Relaxed structures: P-3m1 CaCd2P2(10-11) on Pmn21 Cu3PSe4(010)

3 cells of CaCd2P2(10-11) on 2 of Cu3PSe4(010), with [01-1-1] along [101]; the film is strained by −0.9% and −3.7% in the plane and +1.8% along its normal. The learned potential PET-MAD placed the film on the substrate, for up to three pairs of terminations. DFT then relaxed up to 6 Å on each side of the interface, with the rest of the substrate held and the rest of the film rigid, and the same atoms of each slab alone.

The interface (21 Ca, 42 Cd, 48 Cu, 58 P and 64 Se atoms), relaxed in r2SCAN+rVV10:
233
Lattice="6.3565 7.6379 0 -6.3565 7.6379 0 0 0 61.44" pbc="T T F"
Se -0.661 2.011 6.698
Se -0.67 5.642 6.705
Se -0.661 9.649 6.698
Se -0.67 13.28 6.705
Se 2.315 3.816 7.598
Cu -2.774 5.785 7.627
Cu 3.582 5.785 7.627
Cu -2.763 9.484 7.626
Cu 3.594 9.484 7.626
Se 2.315 11.454 7.598
P 0.046 3.826 7.833
P 0.046 11.464 7.833
Cu -0.239 7.645 7.99
Cu 6.117 7.645 7.99
Se -4.058 7.637 8.191
Se 2.298 7.637 8.191
Cu -3.155 3.819 9.85
Cu -3.155 11.457 9.85
Se -0.749 3.821 9.97
Se -0.749 11.459 9.97
P -3.164 7.638 10.249
P 3.193 7.638 10.249
Se -0.895 7.637 10.284
Se 5.462 7.637 10.284
Cu 0.087 1.963 11.179
Cu 0.087 5.675 11.183
Cu 0.087 9.601 11.179
Cu 0.087 13.313 11.183
Se -3.9 5.781 11.272
Se 2.456 5.781 11.272
Se -3.9 9.495 11.272
Se 2.456 9.495 11.272
Se -0.722 1.962 13.43
Se -0.722 5.676 13.43
Se -0.722 9.6 13.43
Se -0.722 13.314 13.43
Cu -3.087 5.764 13.53
Cu 3.27 5.764 13.53
Cu -3.087 9.512 13.53
Cu 3.27 9.512 13.53
P 0.021 3.819 14.52
Se 2.288 3.819 14.475
P 0.021 11.457 14.52
Se 2.288 11.457 14.475
Cu -6.355 7.638 14.654
Se -3.957 7.638 14.713
Cu 0.001 7.638 14.654
Se 2.4 7.638 14.713
Se -0.778 3.819 16.628
Se -0.778 11.457 16.628
Cu -3.177 3.819 16.687
Cu -3.177 11.457 16.687
P -3.157 7.638 16.821
P 3.2 7.638 16.821
Se -0.891 7.638 16.866
Se 5.466 7.638 16.866
Cu 0.092 1.945 17.811
Cu 0.091 5.693 17.811
Cu 0.091 9.583 17.811
Cu 0.092 13.331 17.811
Se -3.9 5.781 17.911
Se 2.456 5.781 17.911
Se -3.9 9.495 17.911
Se 2.456 9.495 17.911
Se -0.722 1.962 20.069
Se -0.722 5.676 20.069
Se -0.722 9.6 20.069
Se -0.722 13.314 20.069
Cu -3.087 5.764 20.169
Cu 3.27 5.764 20.169
Cu -3.087 9.512 20.169
Cu 3.27 9.512 20.169
Se 2.288 3.819 21.114
Se 2.288 11.457 21.114
P 0.021 3.819 21.159
P 0.021 11.457 21.159
Cu -6.355 7.638 21.293
Cu 0.001 7.638 21.293
Se -3.957 7.638 21.352
Se 2.4 7.638 21.352
Cu -3.177 3.819 23.326
Se -0.778 3.819 23.267
Cu -3.177 11.457 23.326
Se -0.778 11.457 23.267
P -3.157 7.638 23.46
Se -0.891 7.638 23.505
P 3.2 7.638 23.46
Se 5.466 7.638 23.505
Cu 0.092 1.945 24.45
Cu 0.091 5.693 24.45
Se -3.9 5.781 24.55
Se 2.456 5.781 24.55
Se -3.9 9.495 24.55
Se 2.456 9.495 24.55
Cu 0.091 9.583 24.45
Cu 0.092 13.331 24.45
Se -0.719 5.711 26.689
Se -0.724 9.601 26.695
Se -0.667 1.931 26.755
Cu -3.073 5.711 26.778
Cu 3.333 5.79 26.786
Cu -3.092 9.49 26.8
Cu 3.329 9.55 26.778
Se -0.668 13.354 26.753
Se 2.295 3.846 27.631
P 0.025 3.861 27.772
P 0.039 11.443 27.804
Se 2.314 11.444 27.774
Se -3.92 7.589 27.937
Cu 0.08 7.665 27.898
Se 2.461 7.664 27.927
Cu -6.323 7.622 28.193
Cu 3.292 4.043 29.776
Se -0.823 3.895 29.873
Se -0.728 11.289 29.894
P -3.13 7.634 30.05
Cu 3.102 11.517 30.037
Se -0.867 7.545 30.117
P 3.128 7.691 30.083
Cu 0.233 1.871 30.302
Se 5.428 7.555 30.422
Cu 0.366 13.245 30.498
Se -3.879 9.62 30.829
Se 2.406 5.837 31.115
Se 2.33 9.48 31.134
Se -3.842 5.863 31.337
Cu 0.012 5.549 31.504
Cu -0.247 7.95 32.297
Cd 4.123 10.302 33.141
Cd -0.193 10.506 33.259
Cd 1.858 2.724 33.389
P -0.218 4.256 33.429
P -2.314 11.746 33.835
P 1.953 11.721 33.844
Ca -2.382 6.145 34.1
Ca 2.033 6.155 34.105
Ca -0.173 13.767 34.114
P -0.164 8.095 34.469
P 4.091 8.083 34.471
P -4.428 8.07 34.556
Cd -2.315 9.374 35.281
Cd 2.006 9.373 35.259
Cd -0.191 1.535 35.368
Cd -0.181 4.516 36.198
Cd -2.268 12.155 36.406
Cd 1.931 12.168 36.421
P -2.27 5.801 37.102
P 1.926 5.794 37.097
P -0.173 13.474 37.145
Ca -4.383 7.801 37.495
Ca -0.169 7.793 37.488
Ca 4.04 7.796 37.48
P -0.174 2.223 37.798
P 1.941 9.786 37.832
P -2.278 9.78 37.852
Cd -2.29 3.466 38.516
Cd 1.948 3.466 38.516
Cd -0.171 11.104 38.516
Cd -2.288 6.224 39.727
Cd 1.949 6.224 39.727
Cd -0.17 13.862 39.727
P -4.407 7.501 40.459
P -0.169 7.501 40.459
P 4.068 7.501 40.459
Ca -0.17 1.86 40.789
Ca -2.289 9.498 40.789
Ca 1.949 9.498 40.789
P -2.29 3.857 41.121
P 1.948 3.857 41.121
P -0.171 11.495 41.121
Cd -0.171 5.133 41.851
Cd 4.066 5.133 41.851
Cd 1.948 12.771 41.851
Cd -4.407 7.891 43.062
Cd -0.17 7.891 43.062
Cd 4.068 7.891 43.062
P -0.169 1.53 43.794
P -2.288 9.168 43.794
P 1.949 9.168 43.794
Ca -2.289 3.527 44.123
Ca 1.949 3.527 44.123
Ca -0.17 11.165 44.123
P -4.409 5.524 44.456
P -0.171 5.524 44.456
P 4.067 5.524 44.456
Cd -2.29 6.8 45.186
Cd 1.948 6.8 45.186
Cd -0.171 14.438 45.186
Cd -0.17 1.92 46.397
Cd -2.288 9.558 46.397
Cd 1.949 9.558 46.397
P -2.288 3.197 47.129
P 1.949 3.197 47.129
P -0.169 10.835 47.129
Ca -0.17 5.194 47.458
Ca 4.068 5.194 47.458
Ca 1.949 12.832 47.458
P -2.29 7.191 47.791
P 1.948 7.191 47.791
P -0.171 14.829 47.791
Cd -4.409 8.467 48.52
Cd -0.171 8.467 48.52
Cd 4.066 8.467 48.52
Cd -2.288 3.587 49.731
Cd 1.949 3.587 49.731
Cd -0.17 11.225 49.731
P -0.17 4.878 50.414
P -2.289 12.515 50.414
P 1.949 12.515 50.414
Ca -2.289 6.877 50.778
Ca 1.949 6.877 50.778
Ca -0.17 14.515 50.778
P -4.408 8.875 51.114
P -0.17 8.875 51.114
P 4.067 8.875 51.114
Cd -0.171 2.539 51.888
Cd -2.289 10.177 51.888
Cd 1.948 10.177 51.888
Cd -4.407 5.371 52.955
Cd -0.169 5.372 52.955
Cd 4.068 5.372 52.955
P -2.289 6.571 53.84
P 1.948 6.571 53.84
P -0.17 14.209 53.84
Ca -4.408 8.511 54.041
Ca -0.171 8.511 54.041
Ca 4.067 8.511 54.041
P -0.169 2.841 54.505
P -2.287 10.479 54.505
P 1.95 10.479 54.505
Cd -2.287 4.201 54.792
Cd 1.95 4.201 54.792
Cd -0.168 11.839 54.792

The strained slab of P-3m1 CaCd2P2(10-11) alone (21 Ca, 42 Cd and 42 P atoms), relaxed in r2SCAN+rVV10:
105
Lattice="6.3565 7.6379 0 -6.3565 7.6379 0 0 0 34.56" pbc="T T F"
Cd -2.277 2.858 6.614
Cd 1.961 2.858 6.614
Cd -0.158 10.496 6.614
P -0.158 4.236 6.884
P -2.276 11.874 6.884
P 1.961 11.874 6.884
Ca -2.277 6.182 7.356
Ca 1.961 6.182 7.356
Ca -0.158 13.82 7.356
P -4.396 8.131 7.542
P -0.158 8.131 7.542
P 4.08 8.131 7.542
Cd -0.158 1.684 8.446
Cd -2.277 9.321 8.446
Cd 1.961 9.321 8.447
Cd -0.157 4.513 9.508
Cd -2.276 12.151 9.508
Cd 1.961 12.151 9.508
P -2.276 5.824 10.281
P 1.961 5.824 10.281
P -0.157 13.462 10.281
Ca -4.395 7.814 10.624
Ca -0.158 7.814 10.624
Ca 4.08 7.814 10.624
P -0.158 2.173 10.981
P -2.277 9.81 10.981
P 1.961 9.81 10.981
Cd -2.277 3.472 11.67
Cd 1.961 3.472 11.67
Cd -0.158 11.11 11.67
Cd -2.276 6.23 12.881
Cd 1.962 6.23 12.881
Cd -0.157 13.868 12.881
P -4.394 7.507 13.613
P -0.157 7.507 13.613
P 4.081 7.507 13.613
Ca -0.157 1.866 13.943
Ca -2.276 9.504 13.943
Ca 1.962 9.504 13.943
P -2.277 3.863 14.275
P 1.961 3.863 14.275
P -0.158 11.501 14.275
Cd -0.158 5.139 15.005
Cd 4.079 5.139 15.005
Cd 1.96 12.777 15.005
Cd -4.394 7.897 16.216
Cd -0.157 7.897 16.216
Cd 4.081 7.897 16.216
P -0.156 1.536 16.948
P -2.275 9.174 16.948
P 1.962 9.174 16.948
Ca -2.276 3.533 17.277
Ca 1.962 3.533 17.277
Ca -0.157 11.171 17.277
P -4.396 5.53 17.61
P -0.158 5.53 17.61
P 4.08 5.53 17.61
Cd -2.277 6.806 18.34
Cd 1.96 6.806 18.34
Cd -0.158 14.444 18.34
Cd -0.157 1.926 19.551
Cd -2.276 9.564 19.551
Cd 1.962 9.564 19.551
P -2.275 3.203 20.283
P 1.962 3.203 20.283
P -0.156 10.841 20.283
Ca -0.157 5.2 20.612
Ca 4.081 5.2 20.612
Ca 1.962 12.838 20.612
P -2.277 7.197 20.945
P 1.961 7.197 20.945
P -0.158 14.835 20.945
Cd -4.396 8.473 21.674
Cd -0.158 8.473 21.674
Cd 4.079 8.473 21.674
Cd -2.276 3.593 22.885
Cd 1.962 3.593 22.885
Cd -0.157 11.231 22.885
P -0.157 4.883 23.568
P -2.276 12.521 23.568
P 1.962 12.521 23.568
Ca -2.276 6.883 23.932
Ca 1.962 6.883 23.932
Ca -0.157 14.521 23.932
P -4.395 8.881 24.268
P -0.157 8.881 24.268
P 4.08 8.881 24.268
Cd -0.158 2.545 25.042
Cd -2.277 10.183 25.042
Cd 1.961 10.183 25.042
Cd -4.394 5.377 26.108
Cd -0.156 5.377 26.108
Cd 4.081 5.377 26.108
P -2.276 6.577 26.994
P 1.961 6.577 26.994
P -0.157 14.215 26.994
Ca -4.396 8.517 27.195
Ca -0.158 8.517 27.195
Ca 4.08 8.517 27.195
P -0.156 2.847 27.659
P -2.275 10.485 27.659
P 1.963 10.485 27.659
Cd -2.274 4.207 27.946
Cd 1.963 4.207 27.946
Cd -0.156 11.845 27.946
